Relaxed structures from a DFT study of C on Ge's site at the 30° Shockley partial in Ge (Fd-3m)

They can include metastable forms and reference structures, such as a clean host or a free molecule. Learned potentials proposed many of the starting structures, and made any amorphous part.

The defect in the dipole's cell (CGe575), relaxed in r2SCAN:
576
Lattice="21.4749 -19.7064 0.976 20.3655 19.7064 -0.8394 0 0 16.0607" pbc="T T T"
Ge 12.513 9.426 -0.339
Ge 28.776 10.243 -0.278
Ge 17.225 6.148 -0.162
Ge 26.497 6.959 -0.191
Ge 26.474 9.408 -0.198
Ge 14.847 10.255 -0.223
Ge 14.867 12.732 -0.205
Ge 21.947 2.861 -0.054
Ge 17.281 3.689 -0.093
Ge 24.249 3.685 -0.082
Ge 24.191 6.139 -0.136
Ge 19.548 6.96 -0.133
Ge 19.525 9.42 -0.148
Ge 21.846 10.234 -0.143
Ge 21.85 12.693 -0.112
Ge 17.211 13.527 -0.128
Ge 24.167 13.511 -0.14
Ge 24.2 15.968 -0.071
Ge 17.263 15.989 -0.05
Ge 19.605 16.812 -0.023
Ge 19.753 -0.416 0.088
Ge 15.202 0.404 0.074
Ge 22.053 0.405 0.065
Ge 12.936 -0.431 0.156
Ge 12.971 -2.903 0.288
Ge 26.913 -2.85 0.259
Ge 29.338 -6.934 0.421
Ge 31.687 -3.566 0.448
Ge 10.749 -6.306 0.462
Ge 31.668 -6.07 0.517
Ge 10.741 -3.899 0.462
Ge 8.413 -7.031 0.588
Ge 6.139 -2.902 0.707
Ge 34.048 -2.82 0.889
Ge 6.196 -0.415 0.884
Ge 3.938 0.426 0.982
Ge 41.243 -0.419 1.1
Ge 38.943 0.421 1.153
Ge 4.229 2.885 1.207
Ge 6.599 3.687 1.284
Ge 34.254 -0.378 1.369
Ge 6.647 6.156 1.369
Ge 34.553 3.77 1.501
Ge 34.583 6.206 1.542
Ge 8.996 6.943 1.579
Ge 29.979 6.961 1.646
Ge 11.346 10.278 1.637
Ge 32.255 2.979 1.708
Ge 13.712 6.139 1.747
Ge 29.956 9.412 1.682
Ge 9.596 -0.656 1.799
Ge 11.435 2.809 1.754
Ge 13.755 3.671 1.833
Ge 27.723 3.693 1.849
Ge 27.676 6.145 1.798
Ge 16.038 6.968 1.826
Ge 16.024 9.436 1.803
Ge 25.316 10.223 1.82
Ge 25.313 12.674 1.848
Ge 18.462 2.864 1.939
Ge 25.43 2.863 1.92
Ge 20.776 3.681 1.943
Ge 20.715 6.138 1.884
Ge 23.03 6.954 1.873
Ge 23.003 9.409 1.861
Ge 18.355 10.244 1.854
Ge 18.366 12.707 1.886
Ge 20.695 13.521 1.904
Ge 23.286 -0.414 2.048
Ge 30.101 -0.386 1.995
Ge 25.598 0.411 1.995
Ge 20.74 15.981 1.979
Ge 23.065 16.807 1.959
Ge 16.293 -0.421 2.136
Ge 11.748 0.381 2.136
Ge 18.594 0.409 2.094
Ge 18.75 -16.817 2.195
Ge 21.077 -15.989 2.174
Ge 21.133 -13.529 2.248
Ge 21.079 -3.687 2.207
Ge 16.424 -2.878 2.226
Ge 23.395 -2.868 2.209
Ge 16.525 -12.688 2.309
Ge 23.461 -12.709 2.265
Ge 16.527 -10.238 2.334
Ge 23.481 -10.246 2.296
Ge 18.839 -9.418 2.293
Ge 25.811 -9.431 2.343
Ge 18.818 -6.964 2.279
Ge 25.804 -6.966 2.321
Ge 14.175 -6.171 2.347
Ge 21.133 -6.144 2.267
Ge 14.131 -3.715 2.293
Ge 28.096 -3.676 2.313
Ge 28.132 -6.141 2.401
Ge 9.581 -3.014 2.436
Ge 30.414 -2.811 2.384
Ge 32.244 0.635 2.383
Ge 30.493 -10.274 2.508
Ge 11.9 -9.472 2.453
Ge 11.884 -7.031 2.479
Ge 32.842 -6.939 2.565
Ge 7.258 -6.227 2.616
Ge 7.276 -3.786 2.66
Ge 35.19 -6.157 2.783
Ge 7.571 0.371 2.807
Ge 35.239 -3.692 2.875
Ge 37.604 -2.892 2.953
Ge 2.802 -0.425 2.976
Ge 0.508 0.417 3.037
Ge 37.881 -0.434 3.184
Ge 35.631 0.405 3.29
Ge 7.798 2.821 3.274
Ge 35.694 2.89 3.453
Ge 10.175 6.082 3.624
Ge 33.431 7.011 3.569
Ge 10.171 3.583 3.686
Ge 31.102 3.876 3.686
Ge 31.097 6.28 3.69
Ge 12.509 6.942 3.725
Ge 12.513 9.429 3.677
Ge 28.802 10.207 3.728
Ge 26.516 6.96 3.818
Ge 26.484 9.41 3.814
Ge 14.849 10.248 3.803
Ge 14.868 12.72 3.834
Ge 14.951 2.854 3.885
Ge 28.874 2.887 3.859
Ge 17.273 3.684 3.923
Ge 24.266 3.679 3.929
Ge 17.216 6.147 3.853
Ge 24.208 6.135 3.875
Ge 19.541 6.959 3.881
Ge 19.522 9.42 3.865
Ge 21.844 10.236 3.87
Ge 21.854 12.696 3.899
Ge 17.209 13.524 3.902
Ge 24.175 13.514 3.871
Ge 24.218 15.973 3.937
Ge 28.911 0.418 3.985
Ge 21.961 2.861 3.959
Ge 17.259 15.985 3.989
Ge 19.597 16.81 4.008
Ge 19.816 -0.411 4.087
Ge 26.65 -0.414 4.076
Ge 15.079 0.4 4.123
Ge 22.122 0.408 4.062
Ge 22.208 -16.819 4.175
Ge 17.63 -15.977 4.231
Ge 24.552 -15.991 4.198
Ge 17.602 -3.694 4.232
Ge 24.568 -3.695 4.243
Ge 19.906 -2.868 4.203
Ge 12.769 -0.458 4.234
Ge 17.671 -13.521 4.297
Ge 24.615 -13.528 4.276
Ge 19.986 -12.701 4.267
Ge 26.956 -12.716 4.342
Ge 19.995 -10.243 4.298
Ge 22.315 -9.426 4.3
Ge 15.35 -6.973 4.343
Ge 22.296 -6.967 4.285
Ge 24.618 -6.154 4.312
Ge 17.656 -6.148 4.288
Ge 12.973 -2.907 4.31
Ge 26.883 -2.863 4.28
Ge 13.071 -10.266 4.434
Ge 26.985 -10.246 4.366
Ge 15.37 -9.422 4.351
Ge 29.335 -6.947 4.436
Ge 29.324 -9.431 4.487
Ge 10.703 -6.182 4.484
Ge 31.672 -6.091 4.534
Ge 10.684 -3.717 4.493
Ge 31.686 -3.597 4.465
Ge 8.414 -7.044 4.599
Ge 6.18 -2.932 4.712
Ge 6.383 -0.463 4.827
Ge 34.071 -2.851 4.879
Ge 4.075 0.404 4.944
Ge 32.312 0.631 4.932
Ge 41.205 -0.424 5.185
Ge 4.249 2.874 5.208
Ge 34.443 -0.422 5.276
Ge 38.916 0.417 5.265
Ge 6.612 3.675 5.278
Ge 6.654 6.147 5.373
Ge 34.584 3.777 5.482
Ge 32.293 2.981 5.599
Ge 34.593 6.212 5.55
Ge 9 6.938 5.59
Ge 29.966 6.994 5.748
Ge 29.952 9.435 5.744
Ge 11.343 10.274 5.656
Ge 11.403 2.791 5.784
Ge 13.7 6.125 5.766
Ge 27.668 6.152 5.828
Ge 16.032 6.957 5.846
Ge 16.023 9.425 5.824
Ge 25.316 10.222 5.832
Ge 30.269 -0.368 5.919
Ge 18.467 2.866 5.949
Ge 13.737 3.653 5.852
Ge 27.714 3.699 5.867
Ge 20.719 6.139 5.894
Ge 23.033 6.952 5.88
Ge 23.003 9.407 5.871
Ge 18.356 10.235 5.871
Ge 18.375 12.697 5.902
Ge 25.308 12.67 5.865
Ge 20.702 13.517 5.918
Ge 25.423 2.864 5.952
Ge 20.779 3.682 5.953
Ge 20.753 15.977 5.992
Ge 23.08 16.806 5.968
Ge 16.335 -0.421 6.1
Ge 23.247 -0.417 6.115
Ge 18.629 0.411 6.073
Ge 25.543 0.41 6.093
Ge 18.745 -16.816 6.224
Ge 21.072 -15.985 6.2
Ge 21.072 -3.689 6.227
Ge 16.432 -2.877 6.232
Ge 23.385 -2.872 6.23
Ge 21.131 -13.526 6.27
Ge 16.532 -12.683 6.319
Ge 23.458 -12.704 6.285
Ge 16.529 -10.234 6.349
Ge 23.481 -10.241 6.313
Ge 18.84 -9.417 6.311
Ge 18.815 -6.963 6.3
Ge 25.807 -6.96 6.336
Ge 21.128 -6.146 6.286
Ge 14.139 -3.715 6.314
Ge 28.105 -3.663 6.325
Ge 11.573 0.354 6.257
Ge 11.9 -9.468 6.446
Ge 25.812 -9.427 6.361
Ge 11.889 -7.031 6.445
Ge 14.182 -6.17 6.356
Ge 28.139 -6.134 6.412
Ge 30.436 -2.803 6.391
Ge 30.492 -10.281 6.524
Ge 32.834 -6.945 6.59
Ge 7.253 -6.24 6.633
Ge 9.548 -3.005 6.583
Ge 7.255 -3.799 6.705
Ge 35.176 -6.149 6.813
Ge 35.212 -3.677 6.913
Ge 2.879 -0.425 6.945
Ge 7.383 0.409 6.928
Ge 37.572 -2.879 6.981
Ge 0.589 0.416 7.024
Ge 9.524 -0.651 7.256
Ge 37.701 -0.41 7.265
Ge 7.76 2.843 7.307
Ge 35.389 0.456 7.402
Ge 35.646 2.919 7.482
Ge 10.165 6.084 7.644
Ge 33.437 7.009 7.583
Ge 10.151 3.589 7.708
Ge 31.175 3.659 7.713
Ge 31.156 6.132 7.713
Ge 12.505 6.939 7.741
Ge 12.513 9.423 7.691
Ge 26.496 6.963 7.836
Ge 26.474 9.411 7.831
Ge 14.848 10.249 7.82
Ge 28.779 10.236 7.757
Ge 14.87 12.724 7.85
Ge 14.966 2.853 7.896
Ge 28.875 2.892 7.876
Ge 17.281 3.688 7.936
Ge 24.248 3.684 7.947
Ge 17.225 6.147 7.868
Ge 24.192 6.138 7.894
Ge 19.548 6.959 7.895
Ge 19.526 9.418 7.882
Ge 21.847 10.233 7.885
Ge 21.852 12.692 7.917
Ge 17.214 13.523 7.91
Ge 24.169 13.51 7.889
Ge 29.123 0.451 7.967
Ge 21.946 2.861 7.976
Ge 17.268 15.985 7.993
Ge 24.202 15.967 7.958
Ge 19.609 16.81 8.016
Ge 19.761 -0.415 8.12
Ge 26.806 -0.411 8.077
Ge 15.203 0.404 8.102
Ge 22.063 0.406 8.099
Ge 22.231 -16.818 8.183
Ge 24.57 -15.992 8.202
Ge 19.896 -2.87 8.223
Ge 12.936 -0.432 8.184
Ge 17.608 -15.982 8.253
Ge 17.66 -13.524 8.315
Ge 24.624 -13.53 8.285
Ge 19.979 -12.703 8.286
Ge 19.995 -10.244 8.314
Ge 22.316 -9.424 8.318
Ge 22.302 -6.964 8.3
Ge 17.644 -6.148 8.307
Ge 24.625 -6.148 8.327
Ge 17.592 -3.692 8.251
Ge 24.573 -3.687 8.257
Ge 12.972 -2.903 8.318
Ge 26.897 -2.866 8.296
Ge 26.964 -12.724 8.352
Ge 26.987 -10.251 8.379
Ge 15.364 -9.429 8.369
Ge 15.338 -6.978 8.362
Ge 13.054 -10.25 8.451
Ge 29.324 -9.433 8.501
Ge 29.328 -6.948 8.453
Ge 10.749 -6.306 8.492
Ge 10.742 -3.899 8.491
Ge 31.663 -3.588 8.491
Ge 8.415 -7.036 8.619
Ge 31.66 -6.086 8.555
Ge 6.141 -2.904 8.735
Ge 34.024 -2.81 8.919
Ge 6.197 -0.416 8.912
Ge 3.939 0.425 9.013
Ge 41.258 -0.423 9.159
Ge 38.963 0.417 9.234
Ge 4.229 2.884 9.237
Ge 6.599 3.686 9.315
Ge 6.646 6.154 9.401
Ge 34.208 -0.364 9.46
Ge 34.56 3.767 9.538
Ge 34.583 6.205 9.573
Ge 8.996 6.941 9.611
Ge 29.972 6.977 9.718
Ge 29.953 9.424 9.735
Ge 11.347 10.27 9.668
Ge 9.597 -0.656 9.825
Ge 11.434 2.809 9.784
Ge 32.269 2.958 9.796
Ge 13.712 6.137 9.777
Ge 27.667 6.16 9.832
Ge 16.027 9.429 9.838
Ge 13.755 3.67 9.862
Ge 27.702 3.713 9.878
Ge 20.715 6.137 9.914
Ge 16.04 6.963 9.858
Ge 23.028 6.954 9.902
Ge 23.003 9.409 9.89
Ge 18.357 10.24 9.886
Ge 25.316 10.224 9.85
Ge 18.371 12.703 9.919
Ge 25.314 12.674 9.877
Ge 20.699 13.518 9.935
Ge 18.461 2.864 9.969
Ge 25.418 2.866 9.956
Ge 20.774 3.681 9.973
Ge 20.747 15.977 10.012
Ge 23.07 16.805 9.991
Ge 23.28 -0.414 10.099
Ge 30.115 -0.387 10.097
Ge 18.593 0.409 10.123
Ge 25.589 0.413 10.063
Ge 18.764 -16.818 10.226
Ge 21.086 -15.988 10.205
Ge 21.077 -3.687 10.241
Ge 23.392 -2.869 10.245
Ge 16.291 -0.42 10.165
Ge 11.748 0.381 10.164
Ge 21.136 -13.528 10.281
Ge 16.526 -12.689 10.341
Ge 23.462 -12.709 10.297
Ge 23.481 -10.247 10.328
Ge 18.839 -9.418 10.325
Ge 18.818 -6.964 10.312
Ge 21.132 -6.144 10.3
Ge 14.131 -3.713 10.324
Ge 28.086 -3.682 10.346
Ge 16.424 -2.877 10.257
Ge 16.527 -10.239 10.366
Ge 25.81 -9.433 10.375
Ge 25.8 -6.968 10.353
Ge 14.175 -6.169 10.379
Ge 28.127 -6.148 10.432
Ge 30.403 -2.825 10.429
Ge 30.492 -10.277 10.54
Ge 11.898 -9.466 10.49
Ge 11.883 -7.026 10.513
Ge 9.581 -3.013 10.465
Ge 32.843 -6.95 10.595
Ge 7.258 -6.226 10.645
Ge 7.277 -3.785 10.689
Ge 32.224 0.647 10.692
Ge 35.179 -6.133 10.824
Ge 7.573 0.371 10.835
Ge 35.209 -3.652 10.921
Ge 37.59 -2.891 10.986
Ge 2.817 -0.428 11.013
Ge 0.53 0.416 11.078
Ge 37.842 -0.436 11.25
Ge 7.799 2.821 11.304
Ge 35.579 0.414 11.366
Ge 35.725 2.89 11.472
Ge 33.431 7.007 11.6
Ge 10.171 3.583 11.717
Ge 31.105 3.846 11.744
Ge 10.175 6.081 11.655
Ge 31.108 6.26 11.75
Ge 12.514 9.426 11.708
Ge 12.511 6.94 11.756
Ge 26.48 9.416 11.847
Ge 14.848 10.25 11.832
Ge 28.794 10.223 11.768
Ge 14.95 2.854 11.915
Ge 28.856 2.913 11.878
Ge 17.217 6.142 11.884
Ge 24.201 6.139 11.907
Ge 19.541 6.957 11.912
Ge 26.508 6.966 11.853
Ge 19.524 9.417 11.896
Ge 21.845 10.235 11.9
Ge 14.867 12.726 11.86
Ge 21.858 12.694 11.931
Ge 17.209 13.523 11.931
Ge 24.178 13.512 11.902
Ge 28.931 0.458 12.034
Ge 21.954 2.862 11.991
Ge 17.273 3.681 11.954
Ge 24.257 3.684 11.963
Ge 17.257 15.985 12.015
Ge 24.222 15.971 11.968
Ge 19.597 16.807 12.036
Ge 19.804 -0.413 12.12
Ge 26.674 -0.41 12.139
Ge 22.106 0.408 12.098
Ge 22.214 -16.818 12.208
Ge 24.555 -15.989 12.23
Ge 19.902 -2.869 12.236
Ge 15.076 0.401 12.153
Ge 17.652 -15.974 12.257
Ge 17.673 -13.522 12.327
Ge 24.618 -13.527 12.308
Ge 19.988 -12.699 12.299
Ge 19.997 -10.241 12.329
Ge 22.317 -9.422 12.332
Ge 22.3 -6.963 12.318
Ge 17.653 -6.151 12.32
Ge 24.624 -6.147 12.346
Ge 17.598 -3.696 12.264
Ge 24.572 -3.689 12.278
Ge 12.972 -2.905 12.341
Ge 26.891 -2.855 12.317
Ge 12.767 -0.457 12.264
Ge 26.957 -12.716 12.374
Ge 26.985 -10.245 12.397
Ge 15.368 -9.427 12.383
Ge 15.348 -6.976 12.375
Ge 13.069 -10.268 12.467
Ge 29.323 -9.434 12.519
Ge 29.332 -6.951 12.466
Ge 10.701 -6.177 12.517
Ge 10.684 -3.713 12.524
Ge 31.678 -3.631 12.485
Ge 8.41 -7.033 12.634
Ge 31.668 -6.114 12.562
Ge 6.183 -2.931 12.742
Ge 33.996 -2.752 12.896
Ge 6.393 -0.463 12.858
C 32.305 0.682 12.891
Ge 4.089 0.404 12.977
Ge 41.211 -0.427 13.214
Ge 34.086 -0.237 13.25
Ge 4.252 2.875 13.24
Ge 38.925 0.421 13.292
Ge 6.614 3.677 13.31
Ge 6.657 6.148 13.404
Ge 32.307 2.669 13.505
Ge 34.552 3.694 13.488
Ge 34.558 6.152 13.574
Ge 9.002 6.94 13.62
Ge 11.346 10.274 13.686
Ge 30.572 -0.201 13.774
Ge 11.403 2.791 13.815
Ge 13.701 6.125 13.797
Ge 29.96 7 13.779
Ge 16.024 9.423 13.85
Ge 29.949 9.44 13.774
Ge 13.738 3.653 13.884
Ge 27.711 3.702 13.902
Ge 20.716 6.139 13.926
Ge 27.663 6.154 13.858
Ge 16.032 6.955 13.875
Ge 23.03 6.954 13.913
Ge 23.002 9.408 13.904
Ge 18.357 10.234 13.9
Ge 25.313 10.222 13.866
Ge 18.376 12.697 13.93
Ge 25.307 12.671 13.899
Ge 20.703 13.516 13.947
Ge 18.465 2.865 13.981
Ge 25.419 2.869 13.98
Ge 20.776 3.683 13.986
Ge 20.754 15.976 14.019
Ge 23.081 16.805 13.997
Ge 16.329 -0.421 14.131
Ge 23.235 -0.419 14.143
Ge 18.62 0.41 14.104
Ge 25.527 0.414 14.125
Ge 21.079 -15.98 14.232
Ge 18.752 -16.813 14.256
Ge 21.136 -13.519 14.3
Ge 16.506 -12.72 14.347
Ge 23.465 -12.694 14.315
Ge 23.492 -10.228 14.344
Ge 18.828 -9.432 14.341
Ge 18.808 -6.974 14.33
Ge 21.123 -6.151 14.318
Ge 14.137 -3.716 14.345
Ge 21.069 -3.693 14.258
Ge 16.429 -2.877 14.263
Ge 23.382 -2.873 14.262
Ge 11.573 0.355 14.289
Ge 16.514 -10.261 14.378
Ge 25.827 -9.405 14.392
Ge 25.833 -6.929 14.367
Ge 14.18 -6.17 14.387
Ge 28.175 -6.084 14.441
Ge 28.163 -3.588 14.352
Ge 30.526 -2.688 14.392
Ge 11.898 -9.468 14.477
Ge 11.888 -7.031 14.476
Ge 30.495 -10.279 14.554
Ge 32.836 -6.945 14.617
Ge 9.548 -3.002 14.616
Ge 7.25 -6.231 14.666
Ge 7.253 -3.793 14.738
Ge 35.168 -6.117 14.819
Ge 35.192 -3.631 14.905
Ge 37.562 -2.873 14.997
Ge 2.888 -0.426 14.972
Ge 0.601 0.418 15.046
Ge 7.386 0.409 14.962
Ge 37.64 -0.4 15.236
Ge 9.526 -0.649 15.292
Ge 7.762 2.843 15.338
Ge 35.304 0.475 15.352
Ge 35.638 2.92 15.51
Ge 31.205 3.577 15.642
Ge 33.433 6.991 15.605
Ge 10.152 3.59 15.739
Ge 10.166 6.085 15.674
Ge 31.168 6.077 15.692
Ge 12.505 6.941 15.773
Ge 29.197 0.446 15.888
Ge 14.966 2.854 15.928
Ge 28.888 2.88 15.895
Ge 26.846 -0.401 16.058
Ge 22.232 -16.816 16.215
Ge 24.571 -15.989 16.233
Ge 17.602 -15.983 16.28
Ge 17.655 -13.526 16.343
Ge 24.626 -13.526 16.315
Ge 19.976 -12.703 16.314
Ge 19.995 -10.244 16.343
Ge 22.317 -9.421 16.347
Ge 22.306 -6.961 16.329
Ge 17.641 -6.152 16.336
Ge 17.589 -3.695 16.281
Ge 24.585 -3.68 16.283
Ge 19.893 -2.871 16.253
Ge 26.967 -12.719 16.382
Ge 26.992 -10.245 16.409
Ge 15.36 -9.438 16.396
Ge 15.335 -6.985 16.39
Ge 24.632 -6.141 16.356
Ge 13.052 -10.263 16.476
Ge 29.328 -9.423 16.53
